Relaxed surfaces of ScBa4O4 (I4/m)

Miller indices refer to the conventional cell with roughly a = 8.3 Å, c = 5.5 Å. A slab's termination, or an adsorbate's site, needn't be the most stable one. Unless it was free, the lattice is the bulk crystal's, which may come from another functional.

A (112) slab (20 Ba, 20 O and 5 Sc atoms), relaxed in PBEsol with the first 16 atoms held:
45
Lattice="6.4054 0 0 0 11.5099 0 0 0 28.2405" pbc="T T F"
O 0.49 6.713 12.113
Ba 0.886 1.139 12.306
Ba 1.815 4.615 12.76
O 2.211 10.552 12.954
Ba 2.912 8.116 13.296
O 3.075 1.92 13.376
Sc 3.936 0 13.797
O 4.796 9.59 14.217
Ba 4.959 3.394 14.297
O 5.66 0.958 14.639
Ba 6.057 6.894 14.833
Ba 0.58 10.37 15.287
O 0.976 4.797 15.481
Ba 1.677 2.361 15.823
O 1.84 7.675 15.903
Sc 2.701 5.755 16.323
Ba 0.195 8.745 7.284
O 5.439 2 8.668
Sc 0.033 0.387 8.819
O 5.422 10.199 8.803
Ba 0.708 3.627 9.015
Ba 3.016 6.712 9.204
O 1.645 8.756 9.159
O 1.624 1.122 9.791
Ba 3.194 10.505 9.855
Ba 3.97 2.414 10.614
O 3.414 4.79 10.771
O 4.275 7.553 11.124
Ba 6.334 8.958 11.14
O 6.175 3.822 11.419
Sc 5.222 5.713 11.414
O 3.682 3.93 16.376
Ba 3.785 9.142 16.882
O 4.332 6.647 17.398
Ba 4.736 1.168 17.603
Ba 5.761 4.519 17.751
O 6.169 10.534 17.757
O 0.665 1.859 18.259
Ba 0.445 8.146 18.5
Sc 1.369 11.415 18.672
O 2.36 9.608 19.08
O 3.001 0.842 19.569
Ba 3.556 6.657 19.817
Ba 1.711 2.761 20.302
Ba 3.765 10.55 20.902

A (112) slab (40 Ba, 40 O and 10 Sc atoms), relaxed in PBEsol with the first 36 atoms held:
90
Lattice="6.4054 0 0 0 23.0197 0 0 0 28.4342" pbc="T T F"
Ba 1.815 4.615 11.917
Ba 1.815 16.125 11.917
O 2.211 10.552 12.111
O 2.211 22.062 12.111
O 3.075 1.92 12.533
Ba 2.912 8.116 12.453
O 3.075 13.43 12.533
Ba 2.912 19.626 12.453
Sc 3.936 0 12.954
Sc 3.936 11.51 12.954
O 4.796 9.59 13.374
O 4.796 21.1 13.374
Ba 4.959 3.394 13.454
Ba 4.959 14.904 13.454
O 5.66 0.958 13.797
O 5.66 12.468 13.797
Ba 6.057 6.894 13.99
Ba 6.057 18.404 13.99
Ba 0.58 10.37 14.444
Ba 0.58 21.88 14.444
O 0.976 4.797 14.638
O 0.976 16.307 14.638
Ba 1.677 2.361 14.98
Ba 1.677 13.871 14.98
O 1.84 7.675 15.06
O 1.84 19.184 15.06
Sc 2.701 5.755 15.481
Sc 2.701 17.265 15.481
O 3.562 3.835 15.901
O 3.562 15.345 15.901
Ba 3.725 9.149 15.981
Ba 3.725 20.659 15.981
O 4.426 6.713 16.323
O 4.426 18.223 16.323
Ba 4.822 1.139 16.517
Ba 4.822 12.649 16.517
Ba 0.988 13.346 7.158
Sc 0.661 22.765 8.057
Ba 0.993 3.44 8.417
Ba 2.803 6.84 8.375
O 1.279 21.067 8.626
Ba 2.166 18.323 8.79
O 1.829 1.005 8.895
O 2.043 12.854 9.1
O 1.749 8.808 9.156
Ba 3.172 10.628 9.232
Ba 3.479 21.755 9.477
O 3.304 4.627 9.703
Ba 4.17 14.286 9.686
Ba 4.055 2.254 9.857
O 3.418 16.582 9.972
O 4.228 19.331 10.159
O 4.221 7.354 10.305
Sc 5.106 5.551 10.499
Sc 5.197 17.441 10.502
O 6.126 3.666 10.619
Ba 6.238 8.825 10.555
Ba 6.315 20.707 10.942
O 0.673 18.306 11.025
O 5.852 15.598 11.19
Ba 0.922 12.629 11.412
Ba 0.864 1.126 11.482
O 0.233 6.496 11.566
O 6.403 10.768 16.868
Ba 5.715 4.636 17.022
Ba 5.772 16.138 16.952
O 0.784 1.666 17.244
O 5.963 21.978 17.409
Ba 0.321 19.578 17.493
O 0.51 13.599 17.815
Ba 0.398 8.44 17.879
Sc 1.531 11.714 17.935
Sc 1.439 22.844 17.932
O 2.416 9.911 18.129
O 2.409 20.953 18.275
O 3.218 0.683 18.462
Ba 2.581 15.011 18.577
Ba 2.466 2.979 18.748
O 3.332 12.637 18.732
Ba 3.158 18.529 18.957
Ba 3.465 6.637 19.202
O 4.593 4.411 19.335
O 4.888 8.457 19.279
O 4.808 16.26 19.539
Ba 4.471 21.962 19.644
O 5.357 19.217 19.808
Ba 5.644 13.824 20.017
Ba 3.834 10.425 20.059
Sc 5.976 17.52 20.377
Ba 5.649 3.919 21.276

A (211) slab (16 Ba, 16 O and 4 Sc atoms), relaxed in PBEsol with the first 14 atoms held:
36
Lattice="6.4054 0 0 2.7008 9.5175 0 0 0 27.6216" pbc="T T F"
Ba 1.024 2.451 11.864
O 5.545 0.826 12.482
Ba 6.057 9.02 12.456
O 6.031 4.667 12.993
Ba 1.815 5.99 13.018
Ba 4.147 3.042 13.61
O 1.725 1.251 14.012
Sc 0 0 14.265
O 7.381 8.267 14.518
Ba 4.959 6.476 14.92
Ba 7.292 3.527 15.512
O 3.075 4.851 15.537
O 3.562 8.692 16.048
Ba 3.05 0.498 16.074
Sc 1.262 1.122 8.47
Ba 5.919 7.726 8.612
O 2.055 2.836 8.737
O 5.903 0.647 9.029
Ba 2.179 5.173 9.267
Ba 4.216 2.212 9.81
O 4.214 6.549 9.793
O 2.301 0.235 9.919
Ba 2.736 8.445 10.695
O 6.912 6.761 10.867
Sc 5.166 5.536 11.272
O 3.401 4.322 11.472
Ba 8.105 6.968 16.646
Sc 4.016 3.983 17.262
O 5.682 5.353 17.254
O 2.286 2.791 17.689
Ba 6.297 0.59 17.975
O 6.596 9.1 18.348
O 5.107 2.766 18.448
Ba 5.218 7.214 19.06
Ba 7.077 4.057 19.202
Ba 3.484 1.555 19.832
